Relaxed structures: InAs0.5P0.5/In0.1875Al0.8125As0.8125P0.1875 on InP(001)

Each layer is strained to the substrate's lattice, and an alloy is one quasirandom cell.

Bulk In0.1875Al0.8125As0.8125P0.1875, strained in its (001) plane (13 Al, 13 As, 3 In and 3 P atoms), relaxed in r2SCAN+rVV10:
32
Lattice="8.3226 0 0 0 8.3226 0 0 0 11.0164" pbc="T T T"
Al 4.206 0.007 0.738
Al 4.173 4.154 0.701
In 8.313 4.162 0.68
In 8.281 8.322 0.723
As 2.181 0.005 2.138
P 6.139 0.006 2.144
As 2.167 4.15 2.167
As 6.154 4.152 2.172
Al 6.198 6.299 3.436
Al 6.24 2.018 3.469
Al 2.073 2.051 3.513
Al 2.119 6.263 3.48
P 8.305 1.966 4.737
As 8.306 6.353 4.738
As 4.173 2.066 4.859
As 4.175 6.256 4.866
Al 4.205 0.005 6.23
Al 8.277 0.042 6.184
In 8.312 4.121 6.15
Al 4.172 4.157 6.19
As 2.085 0.009 7.532
P 6.235 0.01 7.537
As 2.181 4.158 7.623
As 6.142 4.158 7.63
Al 6.198 2.022 8.89
Al 2.13 2.055 8.933
Al 2.125 6.272 8.924
Al 6.204 6.306 8.881
As 8.312 2.066 10.15
As 8.312 6.258 10.148
As 4.179 2.055 10.35
As 4.179 6.268 10.35

A superlattice of the two layers (19 Al, 33 As, 29 In and 15 P atoms), relaxed in r2SCAN:
96
Lattice="8.3226 0 0 0 8.3226 0 0 0 34.8111" pbc="T T T"
In 0.002 0.032 0.664
In 4.154 0.008 0.748
In 0.021 4.134 0.686
In 4.136 4.155 0.767
P 2.059 4.163 2.228
As 6.26 4.162 2.27
As 2.055 8.321 2.274
As 6.26 8.319 2.269
In 2.072 2.14 3.765
In 6.249 2.079 3.83
In 2.096 6.182 3.783
In 6.218 6.24 3.848
P 4.137 6.221 5.316
As 0.02 2.1 5.371
As 4.14 2.097 5.355
As 0.016 6.223 5.362
In 4.112 8.265 6.838
In 4.158 4.215 6.891
In 0.051 8.32 6.903
In -0.001 4.165 6.957
P 2.096 4.178 8.393
P 6.224 4.181 8.392
P 2.099 8.304 8.394
As 6.226 8.307 8.39
In 2.119 2.081 9.838
In 6.203 2.129 9.889
In 2.077 6.239 9.887
In 6.25 6.196 9.938
As 0.018 2.096 11.405
P 4.143 2.099 11.367
P 0.02 6.223 11.398
P 4.145 6.224 11.364
In 4.161 8.321 12.796
In 4.107 4.164 12.856
In 0.002 8.27 12.905
In 0.063 4.211 12.959
As 6.203 4.181 14.405
As 2.129 8.302 14.42
As 6.196 8.299 14.417
P 2.13 4.182 14.45
In 2.14 2.11 15.925
In 6.191 2.087 15.945
In 2.193 6.213 15.991
In 6.136 6.231 16.01
As 0.007 2.08 17.409
As 0.006 6.239 17.406
As 4.162 2.086 17.607
P 4.162 6.232 17.646
Al 4.162 4.19 18.945
Al 4.2 8.288 18.925
In 0.003 4.162 18.952
In 8.292 8.317 18.956
P 6.128 8.32 20.345
As 2.177 4.154 20.424
As 6.147 4.155 20.406
As 2.195 8.321 20.357
Al 2.081 2.042 21.734
Al 6.231 2.009 21.678
Al 2.121 6.269 21.713
Al 6.194 6.304 21.656
P 8.302 1.961 22.94
As 8.303 6.356 22.954
As 4.175 2.062 23.078
As 4.177 6.259 23.088
Al 4.206 0.006 24.442
Al 8.275 0.045 24.389
In 8.31 4.119 24.356
Al 4.173 4.156 24.399
As 2.084 0.01 25.731
P 6.236 0.011 25.736
As 2.181 4.157 25.828
As 6.141 4.157 25.835
Al 6.197 2.017 27.084
Al 2.131 2.051 27.129
Al 2.126 6.277 27.119
Al 6.202 6.312 27.074
As 8.31 2.061 28.334
As 8.31 6.266 28.33
As 4.181 2.044 28.541
As 4.181 6.282 28.543
In 8.28 0 29.926
Al 4.177 4.154 29.877
In 8.305 4.165 29.861
Al 4.209 0.011 29.97
As 2.17 4.152 31.317
As 6.148 4.155 31.347
As 2.165 0.01 31.356
P 6.155 0.011 31.374
Al 6.205 6.28 32.635
Al 6.256 2.047 32.674
Al 2.056 2.087 32.69
Al 2.11 6.237 32.651
P 8.317 2.087 33.936
As 8.318 6.239 33.922
As 4.158 2.085 33.993
As 4.159 6.24 34.004
